Relaxed structures: I-42d AgInS2(101) on F-43m InP(110)

2 cells of AgInS2(101) on 3 of InP(110), with [010] along [001]; the film is strained by +0.2% and −1.5% in the plane and +0.8% along its normal. The learned potential PET-MAD placed the film on the substrate, for up to three pairs of terminations. DFT then relaxed up to 6 Å on each side of the interface, with the rest of the substrate held and the rest of the film rigid, and the same atoms of each slab alone.

The interface (20 Ag, 53 In, 33 P and 40 S atoms), relaxed in r2SCAN+rVV10:
146
Lattice="0 5.886 0 -12.4861 0 0 0 0 61.44" pbc="T T F"
P -10.407 4.235 6.747
P -6.245 4.235 6.747
P -2.083 4.235 6.747
In -8.327 5.468 7.408
In -4.165 5.468 7.408
In -0.003 5.468 7.408
In -10.403 2.93 8.968
In -6.24 2.93 8.968
In -2.079 2.93 8.968
P -12.484 1.466 9.068
P -8.322 1.466 9.068
P -4.16 1.466 9.068
P -10.404 4.383 11.101
P -6.242 4.383 11.101
P -2.08 4.383 11.101
In -12.484 5.865 11.161
In -8.322 5.865 11.161
In -4.16 5.865 11.161
P -8.324 1.472 13.208
P -4.162 1.472 13.208
P 0 1.472 13.208
In -10.405 2.943 13.208
In -6.243 2.943 13.208
In -2.081 2.943 13.208
In -8.324 0 15.289
In -4.162 0 15.289
In 0 0 15.289
P -10.405 4.415 15.289
P -6.243 4.415 15.289
P -2.081 4.415 15.289
P -8.324 1.472 17.37
P -4.162 1.472 17.37
P 0 1.472 17.37
In -10.405 2.943 17.37
In -6.243 2.943 17.37
In -2.081 2.943 17.37
In -8.324 0 19.451
In -4.162 0 19.451
In 0 0 19.451
P -10.405 4.415 19.451
P -6.243 4.415 19.451
P -2.081 4.415 19.451
P -8.324 1.472 21.532
P -4.162 1.472 21.532
P 0 1.472 21.532
In -10.405 2.943 21.532
In -6.243 2.943 21.532
In -2.081 2.943 21.532
In -8.314 0.001 23.592
In -4.169 0.008 23.642
P -10.4 4.443 23.553
P -6.239 4.407 23.634
In -0.017 5.865 23.582
P -2.102 4.388 23.663
P -12.417 1.502 25.605
P -8.338 1.447 25.663
In -2.062 2.841 25.726
In -10.346 3.031 25.653
In -6.308 2.958 25.736
P -4.214 1.494 25.771
In -12.309 5.708 27.473
In -8.639 0.044 27.791
P -2.034 4.389 27.762
P -6.38 4.558 27.794
In -4.13 5.803 27.754
P -10.411 4.144 27.883
S -6.235 3.291 29.516
S -0.376 0.987 29.692
In -8.522 1.875 29.883
In -1.782 4.873 30.249
S -3.906 0.405 30.392
S -9.86 3.503 31.164
In -5.793 4.966 31.392
In -11.821 2.183 31.588
S -7.462 0.748 31.947
S -1.377 3.507 32.203
Ag -3.382 1.916 32.399
Ag -9.3 5.285 32.937
S -5.121 3.609 33.33
S -11.466 0.603 33.457
Ag -7.061 2.086 34.06
Ag -0.976 5.094 34.165
S -2.896 0.724 34.687
S -9 3.544 34.789
In -10.907 2.07 35.346
In -4.663 5.013 35.346
S -6.562 0.552 36.019
S -0.319 3.495 36.019
In -2.226 2.071 36.675
In -8.469 5.014 36.675
S -10.342 0.62 37.265
S -4.099 3.563 37.265
Ag -6.021 2.059 37.984
Ag -12.264 5.002 37.984
S -1.68 0.677 38.639
S -7.923 3.62 38.639
Ag -9.809 2.038 39.298
Ag -3.567 4.981 39.298
S -5.479 0.624 40.005
S -11.722 3.567 40.005
In -1.106 2.07 40.596
In -7.349 5.013 40.596
S -9.247 0.552 41.269
S -3.004 3.495 41.269
In -4.911 2.071 41.925
In -11.154 5.014 41.925
S -0.541 0.62 42.515
S -6.784 3.563 42.515
Ag -8.706 2.059 43.235
Ag -2.463 5.002 43.235
S -4.365 0.677 43.889
S -10.608 3.62 43.889
Ag -0.009 2.038 44.548
Ag -6.252 4.981 44.548
S -8.164 0.624 45.255
S -1.921 3.567 45.255
In -3.791 2.07 45.846
In -10.034 5.013 45.846
S -11.932 0.552 46.519
S -5.689 3.495 46.519
In -7.596 2.071 47.175
In -1.353 5.014 47.175
S -3.226 0.62 47.765
S -9.469 3.563 47.765
Ag -11.391 2.059 48.485
Ag -5.148 5.002 48.485
S -7.05 0.677 49.139
S -0.807 3.62 49.139
Ag -2.694 2.038 49.798
Ag -8.937 4.981 49.798
S -10.84 0.643 50.52
S -4.597 3.586 50.52
In -6.466 2.089 51.071
In -0.223 5.032 51.071
S -2.173 0.512 51.757
S -8.416 3.455 51.757
In -10.281 1.995 52.547
In -4.038 4.938 52.547
S -6.065 0.487 52.939
S -12.308 3.43 52.939
Ag -2.142 2.374 53.364
Ag -8.385 5.317 53.364
Ag -4.922 2.213 54.077
Ag -11.165 5.156 54.077
S -9.719 1.018 54.703
S -3.476 3.961 54.703

The strained slab of I-42d AgInS2(101) alone (20 Ag, 20 In and 40 S atoms), relaxed in r2SCAN+rVV10:
80
Lattice="0 5.886 0 -12.4861 0 0 0 0 38.4" pbc="T T F"
S -0.014 0.452 6.657
S -6.258 3.394 6.657
S -3.932 0.616 7.572
S -10.173 3.56 7.576
In -8.064 2.42 7.85
In -1.822 5.364 7.849
In -11.941 2.071 8.379
In -5.697 5.012 8.38
S -7.703 0.419 9.172
S -1.461 3.363 9.17
Ag -3.496 1.814 9.736
Ag -9.741 4.761 9.74
S -11.421 0.694 10.411
S -5.174 3.636 10.41
Ag -7.056 2.048 11.01
Ag -0.815 4.989 11.01
S -2.764 0.578 11.814
S -9.006 3.52 11.815
In -10.917 2.069 12.387
In -4.674 5.012 12.387
S -6.573 0.551 13.059
S -0.33 3.494 13.059
In -2.236 2.07 13.716
In -8.479 5.013 13.716
S -10.353 0.619 14.306
S -4.11 3.562 14.306
Ag -6.032 2.058 15.025
Ag -12.275 5.001 15.025
S -1.69 0.676 15.679
S -7.934 3.619 15.679
Ag -9.82 2.037 16.339
Ag -3.577 4.98 16.339
S -5.49 0.623 17.046
S -11.733 3.566 17.046
In -1.116 2.069 17.637
In -7.359 5.012 17.637
S -9.258 0.551 18.309
S -3.015 3.494 18.309
In -4.921 2.07 18.966
In -11.165 5.013 18.966
S -0.552 0.619 19.555
S -6.795 3.562 19.555
Ag -8.717 2.058 20.275
Ag -2.474 5.001 20.275
S -4.376 0.676 20.929
S -10.619 3.619 20.929
Ag -0.019 2.037 21.589
Ag -6.262 4.98 21.589
S -8.175 0.623 22.296
S -1.932 3.566 22.296
In -3.801 2.069 22.887
In -10.044 5.012 22.887
S -11.943 0.551 23.56
S -5.7 3.494 23.56
In -7.606 2.07 24.216
In -1.363 5.013 24.216
S -3.237 0.619 24.805
S -9.48 3.562 24.805
Ag -11.402 2.058 25.525
Ag -5.159 5.001 25.525
S -7.061 0.676 26.18
S -0.818 3.619 26.18
Ag -2.704 2.037 26.839
Ag -8.947 4.98 26.839
S -10.851 0.642 27.561
S -4.608 3.585 27.561
In -6.477 2.088 28.111
In -0.234 5.031 28.111
S -2.183 0.511 28.798
S -8.427 3.454 28.798
In -10.292 1.994 29.588
In -4.048 4.937 29.588
S -6.075 0.486 29.98
S -12.319 3.429 29.98
Ag -2.153 2.373 30.404
Ag -8.396 5.316 30.404
Ag -4.933 2.212 31.118
Ag -11.176 5.155 31.118
S -9.73 1.017 31.743
S -3.486 3.96 31.743

The interface (20 Ag, 53 In, 33 P and 40 S atoms), relaxed in r2SCAN+rVV10:
146
Lattice="0 5.886 0 -12.4861 0 0 0 0 61.44" pbc="T T F"
P -10.407 4.235 6.755
P -6.245 4.235 6.755
P -2.083 4.235 6.755
In -8.327 5.468 7.416
In -4.165 5.468 7.416
In -0.003 5.468 7.416
In -10.403 2.93 8.976
In -6.24 2.93 8.976
In -2.079 2.93 8.976
P -12.484 1.466 9.076
P -8.322 1.466 9.076
P -4.16 1.466 9.076
P -10.404 4.383 11.11
P -6.242 4.383 11.11
P -2.08 4.383 11.11
In -12.484 5.865 11.169
In -8.322 5.865 11.169
In -4.16 5.865 11.169
P -8.324 1.472 13.216
P -4.162 1.472 13.216
P 0 1.472 13.216
In -10.405 2.943 13.216
In -6.243 2.943 13.216
In -2.081 2.943 13.216
In -8.324 0 15.297
In -4.162 0 15.297
In 0 0 15.297
P -10.405 4.415 15.297
P -6.243 4.415 15.297
P -2.081 4.415 15.297
P -8.324 1.472 17.378
P -4.162 1.472 17.378
P 0 1.472 17.378
In -10.405 2.943 17.378
In -6.243 2.943 17.378
In -2.081 2.943 17.378
In -8.324 0 19.459
In -4.162 0 19.459
In 0 0 19.459
P -10.405 4.415 19.459
P -6.243 4.415 19.459
P -2.081 4.415 19.459
P -8.324 1.472 21.54
P -4.162 1.472 21.54
P 0 1.472 21.54
In -10.405 2.943 21.54
In -6.243 2.943 21.54
In -2.081 2.943 21.54
In -8.315 0.017 23.645
In -4.207 0.022 23.643
P -6.247 4.397 23.635
P -2.098 4.46 23.561
In -12.438 5.844 23.567
P -10.373 4.384 23.655
In -2.126 2.869 25.52
P -12.472 1.518 25.593
P -8.302 1.514 25.725
P -4.189 1.43 25.79
In -10.368 2.976 25.816
In -6.239 3.012 25.794
In -0.024 5.602 27.302
P -1.998 4.127 27.676
In -4.031 5.609 27.732
In -8.339 0.07 27.821
P -10.407 4.47 27.906
P -6.245 4.46 27.88
Ag -1.976 2.354 29.292
S -9.095 1.799 29.599
Ag -7.088 3.171 29.716
S -3.254 0.385 30.102
Ag -11.176 3.854 30.117
Ag -5.382 1.151 31.238
S -0.625 2.945 31.398
S -7.098 5.329 31.361
In -2.574 4.5 31.739
In -8.918 1.02 31.905
S -10.937 5.595 32.389
S -4.42 2.981 32.546
In -0.184 1.281 33.203
In -6.48 4.069 33.352
S -8.422 2.606 33.772
S -2.083 5.729 33.831
Ag -4.03 1.342 34.457
Ag -10.288 4.307 34.46
S -12.13 2.662 35.173
S -5.887 5.605 35.173
Ag -7.773 1.301 35.832
Ag -1.53 4.244 35.832
S -3.443 2.716 36.539
S -9.686 5.659 36.539
In -11.556 1.269 37.13
In -5.312 4.212 37.13
S -7.211 2.788 37.803
S -0.968 5.731 37.803
In -2.874 1.268 38.459
In -9.117 4.211 38.459
S -10.991 2.72 39.049
S -4.748 5.663 39.049
Ag -6.67 1.281 39.769
Ag -0.427 4.224 39.769
S -2.329 2.662 40.423
S -8.572 5.605 40.423
Ag -10.458 1.301 41.083
Ag -4.215 4.244 41.083
S -6.128 2.716 41.789
S -12.371 5.659 41.789
In -1.754 1.269 42.38
In -7.997 4.212 42.38
S -9.896 2.788 43.053
S -3.653 5.731 43.053
In -5.56 1.268 43.71
In -11.803 4.211 43.71
S -1.19 2.72 44.299
S -7.433 5.663 44.299
Ag -9.355 1.281 45.019
Ag -3.112 4.224 45.019
S -5.014 2.662 45.673
S -11.257 5.605 45.673
Ag -0.657 1.301 46.333
Ag -6.901 4.244 46.333
S -8.813 2.716 47.039
S -2.57 5.659 47.039
In -4.44 1.269 47.63
In -10.683 4.212 47.63
S -0.095 2.788 48.303
S -6.338 5.731 48.303
In -8.245 1.268 48.96
In -2.002 4.211 48.96
S -3.875 2.72 49.549
S -10.118 5.663 49.549
Ag -12.069 1.266 50.322
Ag -5.826 4.209 50.322
S -7.711 2.627 50.939
S -1.468 5.569 50.939
Ag -3.166 1.479 51.634
Ag -9.409 4.422 51.634
S -11.438 2.884 52.183
S -5.195 5.827 52.183
In -7.202 1.238 52.964
In -0.959 4.181 52.964
In -11.082 0.884 53.505
In -4.839 3.827 53.505
S -2.723 2.698 53.783
S -8.966 5.641 53.783
S -6.641 2.847 54.695
S -0.398 5.79 54.695

The strained slab of I-42d AgInS2(101) alone (20 Ag, 20 In and 40 S atoms), relaxed in r2SCAN+rVV10:
80
Lattice="0 5.886 0 -12.4861 0 0 0 0 38.4" pbc="T T F"
S -9.451 2.335 6.658
S -3.209 5.275 6.656
Ag -1.763 1.141 7.276
Ag -8.005 4.084 7.274
Ag -4.529 0.976 8.009
Ag -10.772 3.92 8.009
S -0.611 2.864 8.413
S -6.855 5.806 8.412
In -8.88 1.355 8.809
In -2.637 4.298 8.809
S -4.497 2.841 9.613
S -10.74 5.784 9.614
In -0.209 1.265 10.282
In -6.452 4.208 10.282
S -8.32 2.71 10.833
S -2.077 5.653 10.833
Ag -3.994 1.287 11.567
Ag -10.237 4.23 11.567
S -12.137 2.672 12.223
S -5.894 5.615 12.223
Ag -7.781 1.311 12.882
Ag -1.538 4.254 12.882
S -3.45 2.726 13.589
S -9.693 5.669 13.589
In -11.563 1.279 14.18
In -5.32 4.222 14.18
S -7.218 2.798 14.853
S -0.975 5.741 14.853
In -2.882 1.278 15.509
In -9.125 4.221 15.509
S -10.998 2.729 16.099
S -4.755 5.673 16.099
Ag -6.677 1.291 16.818
Ag -0.434 4.234 16.818
S -2.336 2.672 17.473
S -8.579 5.615 17.473
Ag -10.466 1.311 18.132
Ag -4.223 4.254 18.132
S -6.135 2.726 18.839
S -12.378 5.669 18.839
In -1.762 1.279 19.43
In -8.005 4.222 19.43
S -9.903 2.798 20.103
S -3.66 5.741 20.103
In -5.567 1.278 20.759
In -11.81 4.221 20.759
S -1.197 2.729 21.349
S -7.441 5.673 21.349
Ag -9.363 1.291 22.068
Ag -3.119 4.234 22.068
S -5.021 2.672 22.723
S -11.264 5.615 22.723
Ag -0.665 1.311 23.382
Ag -6.908 4.254 23.382
S -8.82 2.726 24.089
S -2.577 5.669 24.089
In -4.447 1.279 24.68
In -10.69 4.222 24.68
S -0.102 2.798 25.353
S -6.345 5.741 25.353
In -8.252 1.278 26.009
In -2.009 4.221 26.009
S -3.883 2.729 26.599
S -10.126 5.673 26.599
Ag -12.076 1.276 27.372
Ag -5.833 4.219 27.372
S -7.718 2.636 27.989
S -1.476 5.579 27.989
Ag -3.174 1.489 28.684
Ag -9.417 4.432 28.684
S -11.445 2.894 29.232
S -5.202 5.837 29.232
In -7.209 1.248 30.014
In -0.966 4.191 30.014
In -11.089 0.894 30.555
In -4.846 3.837 30.555
S -2.73 2.708 30.833
S -8.973 5.651 30.833
S -6.649 2.857 31.744
S -0.406 5.8 31.744
